Relaxed structures: I41/amd ZrSiO4(110) on P4/nmm LaOBr(001)

3 cells of ZrSiO4(110) on 5 of LaOBr(001), with [001] along [110]; the film is strained by +4.5% and −2.2% in the plane and −1.7% along its normal. The learned potential PET-MAD placed the film on the substrate, for up to three pairs of terminations. DFT then relaxed up to 6 Å on each side of the interface, with the rest of the substrate held and the rest of the film rigid, and the same atoms of each slab alone.

The interface (30 Br, 30 La, 126 O, 24 Si and 24 Zr atoms), relaxed in r2SCAN+rVV10:
234
Lattice="4.1433 4.1433 0 -12.4299 8.2866 0 0 0 56" pbc="T T F"
Br -6.216 4.146 7.595
Br -2.073 4.146 7.595
Br 2.07 4.147 7.595
Br -10.36 8.29 7.595
Br -6.216 8.29 7.595
La 0.003 2.072 9.183
La -8.283 6.215 9.183
La -4.14 6.215 9.183
La 0.003 6.215 9.183
La -8.283 10.358 9.183
O -2.067 2.072 10.377
O -4.137 4.145 10.379
O 0.007 4.145 10.379
O -6.21 6.216 10.377
O -2.067 6.216 10.377
O -12.423 8.289 10.379
O -8.28 8.289 10.379
O -4.136 8.289 10.379
O -10.354 10.359 10.377
O -6.21 10.359 10.377
La -6.214 4.146 11.58
La -2.071 4.146 11.58
La 2.073 4.146 11.58
La -10.357 8.289 11.58
La -6.214 8.289 11.58
Br 0 2.072 13.072
Br -8.287 6.215 13.072
Br -4.143 6.215 13.072
Br 0 6.215 13.072
Br -8.287 10.358 13.072
Br -6.215 4.143 15.097
Br -2.072 4.143 15.097
Br 2.072 4.143 15.097
Br -10.358 8.287 15.097
Br -6.215 8.287 15.097
La 0 2.072 16.59
La -8.287 6.215 16.59
La -4.143 6.215 16.59
La 0 6.215 16.59
La -8.287 10.358 16.59
O 0 0 17.785
O -2.072 2.072 17.785
O 2.072 2.072 17.785
O -4.143 4.143 17.785
O 0 4.143 17.785
O -6.215 6.215 17.785
O -2.072 6.215 17.785
O -8.287 8.287 17.785
O -4.143 8.287 17.785
O -6.215 10.358 17.785
La -6.215 4.143 18.979
La -2.072 4.143 18.979
La 2.072 4.143 18.979
La -10.358 8.287 18.979
La -6.215 8.287 18.979
Br 0 2.072 20.473
Br -8.287 6.215 20.473
Br -4.143 6.215 20.473
Br 0 6.215 20.473
Br -8.287 10.358 20.473
Br -6.215 4.143 22.498
Br -2.072 4.143 22.498
Br 2.072 4.143 22.498
Br -10.358 8.287 22.498
Br -6.215 8.287 22.498
La -0.014 2.07 23.989
La -8.277 6.217 23.961
La -4.125 6.217 23.981
La 0.004 6.216 24.014
La -8.297 10.357 23.962
O -8.288 8.288 25.117
O -6.218 10.359 25.132
O -2.074 2.068 25.196
O 2.05 2.067 25.173
O -0.007 4.133 25.205
O 4.125 4.136 25.172
O -4.13 4.156 25.2
O -6.19 6.219 25.161
O -2.062 6.221 25.196
O -4.123 8.291 25.16
La -10.357 8.272 26.336
La -6.212 8.298 26.329
La -2.07 4.146 26.399
La 2.075 4.122 26.38
La -6.215 4.167 26.37
Br -8.277 6.3 27.811
Br 0.018 6.226 27.904
Br -8.289 10.248 27.855
Br -0.064 1.98 28.003
Br -4.092 6.321 28.003
O 2.01 2.48 30.544
O -3.571 3.843 30.566
O -0.851 4.697 30.559
O -6.388 6.078 30.554
O -4.972 9.305 30.57
O -7.699 11.677 30.568
Si -7.749 5.635 31.343
Si -9.064 11.204 31.341
Si -2.209 4.272 31.353
Zr -0.132 6.339 31.571
Zr -5.667 7.691 31.603
Zr -11.153 9.152 31.593
O -2.187 2.879 32.266
O 3.318 4.297 32.27
O -2.218 5.666 32.266
O -7.765 7.035 32.259
O -3.564 8.399 32.274
O -9.057 9.804 32.256
O 0.456 2.22 32.937
O -5.068 3.571 32.94
O 0.672 4.973 32.936
O -4.85 6.33 32.943
O -10.372 7.74 32.942
O -6.453 9.103 32.943
Zr -1.506 1.516 33.758
Si 0.562 3.597 33.79
Si -4.957 4.95 33.791
Zr -2.888 7.032 33.762
Zr -8.412 8.42 33.762
Si -6.342 10.494 33.781
O -0.804 3.465 34.635
O 1.928 3.717 34.638
O -6.322 4.832 34.641
O -3.591 5.083 34.636
O -9.12 6.472 34.634
O -7.707 10.369 34.634
O -0.106 0.695 35.196
O -2.905 2.332 35.199
O -1.49 6.216 35.199
O -7.014 7.596 35.197
O -4.287 7.855 35.198
O -9.809 9.241 35.198
Zr -2.199 4.275 36.063
Zr -7.723 5.656 36.063
Si -0.125 6.346 36.063
Si -5.65 7.727 36.063
Si -11.174 9.108 36.063
Zr -9.104 11.181 36.063
O 1.385 2.189 36.924
O -4.14 3.57 36.924
O -0.257 4.98 36.924
O -5.781 6.361 36.924
O -11.306 7.742 36.924
O -5.521 9.094 36.924
O -1.377 2.88 37.499
O 2.504 4.291 37.497
O -3.02 5.672 37.497
O -8.545 7.053 37.497
O -2.758 8.404 37.499
O -8.283 9.785 37.499
Si -1.507 1.513 38.36
Zr 0.565 3.586 38.359
Zr -4.959 4.967 38.359
Si -2.888 7.037 38.36
Si -8.413 8.418 38.36
Zr -6.34 10.491 38.359
O -0.142 1.644 39.222
O 1.272 5.526 39.222
O -4.253 6.907 39.222
O -1.523 7.168 39.222
O -9.777 8.288 39.222
O -7.047 8.55 39.222
O 1.964 2.762 39.791
O -3.561 4.143 39.791
O -0.832 4.407 39.793
O -6.356 5.788 39.793
O -4.942 9.667 39.791
O -7.737 11.312 39.793
Si -2.197 4.275 40.655
Si -7.721 5.656 40.655
Zr -0.127 6.347 40.655
Zr -5.651 7.728 40.655
Zr -11.176 9.109 40.655
Si -9.102 11.18 40.655
O -2.328 2.908 41.516
O 3.456 4.26 41.516
O -2.068 5.641 41.516
O -7.593 7.022 41.516
O -3.709 8.433 41.516
O -9.234 9.814 41.516
O 0.432 2.219 42.089
O -5.092 3.6 42.089
O 0.695 4.951 42.09
O -4.83 6.332 42.09
O -10.354 7.713 42.09
O -6.473 9.125 42.089
Zr -1.506 1.514 42.951
Si 0.565 3.585 42.952
Si -4.96 4.966 42.952
Zr -2.887 7.039 42.951
Zr -8.412 8.42 42.951
Si -6.341 10.49 42.952
O -0.798 3.455 43.818
O 1.928 3.715 43.817
O -6.322 4.836 43.818
O -3.596 5.096 43.817
O -9.121 6.477 43.817
O -7.704 10.361 43.818
O -0.107 0.693 44.373
O -2.905 2.335 44.374
O -1.488 6.217 44.373
O -7.012 7.599 44.373
O -4.286 7.859 44.374
O -9.811 9.24 44.374
Si -0.125 6.347 45.224
Si -5.649 7.728 45.224
Si -11.174 9.109 45.224
Zr -2.199 4.277 45.26
Zr -7.723 5.658 45.26
Zr -9.104 11.182 45.26
O 1.355 2.204 46.075
O -4.17 3.585 46.075
O -0.228 4.966 46.076
O -5.753 6.347 46.076
O -11.277 7.728 46.076
O -5.551 9.11 46.075
O 2.673 4.275 46.75
O -2.852 5.656 46.75
O -8.376 7.037 46.75
O -1.548 2.9 46.758
O -2.929 8.425 46.758
O -8.453 9.806 46.758
Zr 0.564 3.584 47.415
Zr -4.961 4.965 47.415
Zr -6.342 10.489 47.415
Si -1.508 1.513 47.693
Si -2.889 7.037 47.693
Si -8.413 8.418 47.693
O -0.161 1.996 48.486
O 1.293 5.167 48.489
O -4.232 6.548 48.489
O -1.542 7.52 48.486
O -9.756 7.929 48.489
O -7.066 8.901 48.486

The strained slab of I41/amd ZrSiO4(110) alone (96 O, 24 Si and 24 Zr atoms), relaxed in r2SCAN+rVV10:
144
Lattice="4.1433 4.1433 0 -12.4299 8.2866 0 0 0 32" pbc="T T F"
O 1.977 2.425 7.031
O -3.548 3.806 7.031
O -0.841 4.747 7.033
O -6.365 6.128 7.033
O -4.929 9.33 7.031
O -7.746 11.652 7.033
Si -2.195 4.277 7.822
Si -7.719 5.658 7.822
Si -9.1 11.183 7.822
Zr -0.123 6.349 8.083
Zr -5.648 7.73 8.083
Zr -11.172 9.111 8.083
O -2.163 2.891 8.755
O 3.297 4.283 8.753
O -2.228 5.664 8.753
O -7.752 7.045 8.753
O -3.544 8.416 8.755
O -9.069 9.797 8.755
O 0.459 2.205 9.434
O -5.065 3.586 9.434
O 0.675 4.969 9.435
O -4.85 6.349 9.435
O -10.374 7.731 9.435
O -6.446 9.111 9.434
Zr -1.504 1.515 10.251
Si 0.567 3.587 10.283
Si -4.958 4.968 10.283
Zr -2.885 7.039 10.251
Zr -8.41 8.42 10.251
Si -6.339 10.492 10.283
O -0.797 3.459 11.133
O 1.932 3.714 11.132
O -6.322 4.84 11.133
O -3.593 5.095 11.132
O -9.117 6.476 11.132
O -7.703 10.364 11.133
O -0.105 0.694 11.69
O -2.902 2.335 11.691
O -1.486 6.219 11.69
O -7.01 7.6 11.69
O -4.284 7.859 11.691
O -9.808 9.24 11.691
Zr -2.196 4.277 12.556
Zr -7.72 5.658 12.556
Si -0.123 6.348 12.556
Si -5.647 7.73 12.556
Si -11.171 9.111 12.556
Zr -9.101 11.183 12.556
O 1.387 2.191 13.417
O -4.137 3.572 13.417
O -0.254 4.982 13.417
O -5.779 6.363 13.417
O -11.303 7.744 13.417
O -5.518 9.096 13.417
O -1.375 2.882 13.992
O 2.507 4.293 13.99
O -3.018 5.674 13.99
O -8.542 7.055 13.99
O -2.756 8.406 13.992
O -8.28 9.787 13.992
Si -1.504 1.515 14.853
Zr 0.568 3.588 14.852
Zr -4.956 4.969 14.852
Si -2.886 7.04 14.853
Si -8.41 8.421 14.853
Zr -6.337 10.494 14.852
O -0.139 1.646 15.715
O 1.274 5.528 15.715
O -4.25 6.909 15.715
O -1.52 7.171 15.715
O -9.775 8.29 15.715
O -7.045 8.552 15.715
O 1.966 2.764 16.284
O -3.558 4.145 16.284
O -0.829 4.409 16.286
O -6.353 5.79 16.286
O -4.939 9.67 16.284
O -7.735 11.314 16.286
Si -2.194 4.277 17.148
Si -7.719 5.658 17.148
Zr -0.124 6.349 17.148
Zr -5.649 7.73 17.148
Zr -11.173 9.111 17.148
Si -9.1 11.182 17.148
O -2.326 2.91 18.009
O 3.459 4.262 18.009
O -2.066 5.644 18.009
O -7.59 7.025 18.009
O -3.707 8.435 18.009
O -9.231 9.816 18.009
O 0.435 2.221 18.581
O -5.089 3.603 18.581
O 0.697 4.953 18.584
O -4.827 6.334 18.584
O -10.352 7.715 18.584
O -6.47 9.127 18.581
Zr -1.504 1.517 19.444
Si 0.567 3.587 19.445
Si -4.957 4.968 19.445
Zr -2.885 7.041 19.444
Zr -8.409 8.422 19.444
Si -6.338 10.492 19.445
O -0.795 3.458 20.311
O 1.931 3.717 20.31
O -6.32 4.839 20.311
O -3.594 5.098 20.31
O -9.118 6.479 20.31
O -7.701 10.363 20.311
O -0.104 0.695 20.866
O -2.903 2.337 20.867
O -1.485 6.22 20.866
O -7.01 7.601 20.866
O -4.284 7.861 20.867
O -9.808 9.242 20.867
Si -0.122 6.349 21.717
Si -5.647 7.73 21.717
Si -11.171 9.111 21.717
Zr -2.196 4.279 21.753
Zr -7.721 5.66 21.753
Zr -9.102 11.184 21.753
O 1.357 2.206 22.568
O -4.167 3.587 22.568
O -0.226 4.968 22.569
O -5.75 6.349 22.569
O -11.274 7.73 22.569
O -5.548 9.112 22.568
O 2.675 4.277 23.243
O -2.849 5.658 23.243
O -8.373 7.04 23.243
O -1.545 2.902 23.251
O -2.926 8.427 23.251
O -8.451 9.808 23.251
Zr 0.566 3.586 23.909
Zr -4.958 4.967 23.909
Zr -6.339 10.491 23.909
Si -1.505 1.515 24.186
Si -2.886 7.04 24.186
Si -8.411 8.421 24.186
O -0.158 1.998 24.979
O 1.295 5.169 24.982
O -4.229 6.55 24.982
O -1.539 7.523 24.979
O -9.753 7.932 24.982
O -7.064 8.904 24.979
